Relaxed surfaces of Ca2Pt7AlP3 (I-4m2)

Miller indices refer to the conventional cell with roughly a = 4.0 Å, c = 27.0 Å. A slab's termination, or an adsorbate's site, needn't be the most stable one. Unless it was free, the lattice is the bulk crystal's, which may come from another functional.

A (116) slab (3 Al, 6 Ca, 9 P and 21 Pt atoms), relaxed in RPBE with the first 13 atoms held:
39
Lattice="5.7527 0 0 0 16.1467 0 0 0 21.1945" pbc="T T F"
P 2.876 1.27 9.941
Pt 2.876 6.77 10.015
Pt 1.438 15.528 10.448
Pt 4.314 15.482 10.419
Ca 0 2.295 10.589
P 1.438 4.999 10.597
Ca 0 7.703 10.605
Pt 0 13.072 10.597
Al 2.876 13.072 10.597
Pt 1.438 10.617 10.746
Pt 4.314 10.663 10.775
Pt 2.876 3.228 11.179
P 2.876 8.728 11.253
P 0.053 2.766 7.551
Pt 5.489 8.559 7.751
Pt 1.435 0.946 8.076
Pt 4.368 1.01 8.121
Ca 2.893 3.859 8.096
P 4.36 6.585 8.133
Ca 2.766 9.474 8.146
Pt 2.923 14.683 8.157
Al 0.002 14.634 8.298
Pt 4.26 12.349 8.399
Pt 1.52 12.392 8.409
Pt 0.041 4.808 8.662
P 0.01 10.572 8.752
P 0.01 15.573 12.442
Pt 0.041 5.19 12.532
Pt 1.52 13.753 12.786
Pt 4.26 13.796 12.796
Al 0.002 11.511 12.896
Ca 2.766 0.524 13.048
Pt 2.923 11.461 13.038
P 4.36 3.413 13.061
Ca 2.893 6.14 13.099
Pt 4.368 8.988 13.073
Pt 1.435 9.052 13.119
Pt 5.489 1.439 13.444
P 0.053 7.232 13.643

A (116) slab with CO added as an adsorbate (3 Al, 1 C, 6 Ca, 1 O, 9 P and 21 Pt atoms), relaxed in RPBE with the first 22 atoms held:
41
Lattice="5.7527 0 0 0 16.1467 0 0 0 21.1945" pbc="T T F"
P 0.053 2.766 6.301
Pt 5.489 8.559 6.501
Pt 1.435 0.946 6.826
Ca 2.893 3.859 6.846
Pt 4.368 1.01 6.871
P 4.36 6.585 6.883
Ca 2.766 9.474 6.896
Pt 2.923 14.683 6.907
Al 0.002 14.634 7.048
Pt 4.26 12.349 7.149
Pt 1.52 12.392 7.159
Pt 0.041 4.808 7.412
P 0.01 10.572 7.502
P 2.876 1.27 8.691
Pt 2.876 6.77 8.765
Pt 1.438 15.528 9.198
Pt 4.314 15.482 9.169
Ca 0 2.295 9.339
P 1.438 4.999 9.347
Pt 0 13.072 9.347
Al 2.876 13.072 9.347
Ca 0 7.703 9.355
Pt 1.403 10.63 9.506
Pt 4.24 10.713 9.531
Pt 2.886 3.202 10.05
P 2.849 8.748 9.993
P 0.032 15.533 11.177
Pt 0.055 5.133 11.287
Pt 1.519 13.688 11.531
Pt 4.265 13.773 11.523
Al 5.727 11.438 11.604
Ca 2.778 0.517 11.796
Ca 2.902 6.1 11.839
Pt 4.348 8.906 11.819
P 4.395 3.356 11.873
Pt 1.41 9.009 11.879
Pt 2.997 11.377 12.074
Pt 5.517 1.373 12.222
P 0.051 7.178 12.359
C 2.85 11.537 13.93
O 2.795 11.652 15.082

A (116) slab with CO added as an adsorbate (3 Al, 1 C, 6 Ca, 1 O, 9 P and 21 Pt atoms), relaxed in RPBE with the first 22 atoms held:
41
Lattice="5.7527 0 0 0 16.1467 0 0 0 21.1945" pbc="T T F"
P 0.053 2.766 6.301
Pt 5.489 8.559 6.501
Pt 1.435 0.946 6.826
Ca 2.893 3.859 6.846
Pt 4.368 1.01 6.871
P 4.36 6.585 6.883
Ca 2.766 9.474 6.896
Pt 2.923 14.683 6.907
Al 0.002 14.634 7.048
Pt 4.26 12.349 7.149
Pt 1.52 12.392 7.159
Pt 0.041 4.808 7.412
P 0.01 10.572 7.502
P 2.876 1.27 8.691
Pt 2.876 6.77 8.765
Pt 1.438 15.528 9.198
Pt 4.314 15.482 9.169
Ca 0 2.295 9.339
P 1.438 4.999 9.347
Pt 0 13.072 9.347
Al 2.876 13.072 9.347
Ca 0 7.703 9.355
Pt 4.29 10.642 9.442
Pt 1.42 10.615 9.468
Pt 2.887 3.215 10.042
P 2.858 8.731 9.974
P 0.01 15.63 11.172
Pt 0.043 5.209 11.282
Al 5.723 11.418 11.56
Pt 1.486 13.777 11.592
Pt 4.272 13.824 11.585
Ca 2.755 0.622 11.794
Pt 4.345 9.013 11.805
Pt 2.931 11.463 11.829
P 4.381 3.439 11.868
Ca 2.886 6.15 11.863
Pt 1.428 9.072 11.862
Pt 5.499 1.466 12.224
P 0.036 7.261 12.383
C 2.86 13.223 13.09
O 2.881 13.276 14.282

A (116) slab with CO added as an adsorbate (3 Al, 1 C, 6 Ca, 1 O, 9 P and 21 Pt atoms), relaxed in RPBE with the first 22 atoms held:
41
Lattice="5.7527 0 0 0 16.1467 0 0 0 21.1945" pbc="T T F"
P 0.053 2.766 6.301
Pt 5.489 8.559 6.501
Pt 1.435 0.946 6.826
Ca 2.893 3.859 6.846
Pt 4.368 1.01 6.871
P 4.36 6.585 6.883
Ca 2.766 9.474 6.896
Pt 2.923 14.683 6.907
Al 0.002 14.634 7.048
Pt 4.26 12.349 7.149
Pt 1.52 12.392 7.159
Pt 0.041 4.808 7.412
P 0.01 10.572 7.502
P 2.876 1.27 8.691
Pt 2.876 6.77 8.765
Pt 1.438 15.528 9.198
Pt 4.314 15.482 9.169
Ca 0 2.295 9.339
P 1.438 4.999 9.347
Pt 0 13.072 9.347
Al 2.876 13.072 9.347
Ca 0 7.703 9.355
Pt 4.257 10.647 9.436
Pt 1.399 10.626 9.485
Pt 2.888 3.216 10.046
P 2.83 8.737 9.975
P 0.021 15.612 11.175
Pt 0.032 5.206 11.282
Pt 4.267 13.835 11.514
Al 5.627 11.414 11.557
Pt 1.467 13.765 11.658
Ca 2.769 0.589 11.795
Pt 4.299 9.004 11.809
P 4.389 3.42 11.863
Ca 2.867 6.151 11.859
Pt 1.375 9.085 11.861
Pt 2.956 11.468 11.898
Pt 5.506 1.448 12.23
P 0.007 7.261 12.377
C 2.332 12.844 13.269
O 2.347 12.956 14.448

A (116) slab (3 Al, 6 Ca, 9 P and 21 Pt atoms), relaxed in RPBE with the first 22 atoms held:
39
Lattice="5.7527 0 0 0 16.1467 0 0 0 21.1945" pbc="T T F"
P 0.053 2.766 6.301
Pt 5.489 8.559 6.501
Pt 1.435 0.946 6.826
Ca 2.893 3.859 6.846
Pt 4.368 1.01 6.871
P 4.36 6.585 6.883
Ca 2.766 9.474 6.896
Pt 2.923 14.683 6.907
Al 0.002 14.634 7.048
Pt 4.26 12.349 7.149
Pt 1.52 12.392 7.159
Pt 0.041 4.808 7.412
P 0.01 10.572 7.502
P 2.876 1.27 8.691
Pt 2.876 6.77 8.765
Pt 1.438 15.528 9.198
Pt 4.314 15.482 9.169
Ca 0 2.295 9.339
P 1.438 4.999 9.347
Pt 0 13.072 9.347
Al 2.876 13.072 9.347
Ca 0 7.703 9.355
Pt 4.311 10.634 9.438
Pt 1.409 10.609 9.472
Pt 2.891 3.206 10.049
P 2.864 8.746 9.978
P 0.017 15.574 11.193
Pt 0.053 5.196 11.293
Pt 1.518 13.746 11.536
Pt 4.26 13.81 11.546
Al 5.722 11.508 11.621
Pt 2.95 11.47 11.728
Ca 2.78 0.517 11.812
Ca 2.899 6.157 11.847
Pt 4.358 9.002 11.797
P 4.404 3.408 11.858
Pt 1.425 9.075 11.854
Pt 5.513 1.427 12.223
P 0.048 7.251 12.387
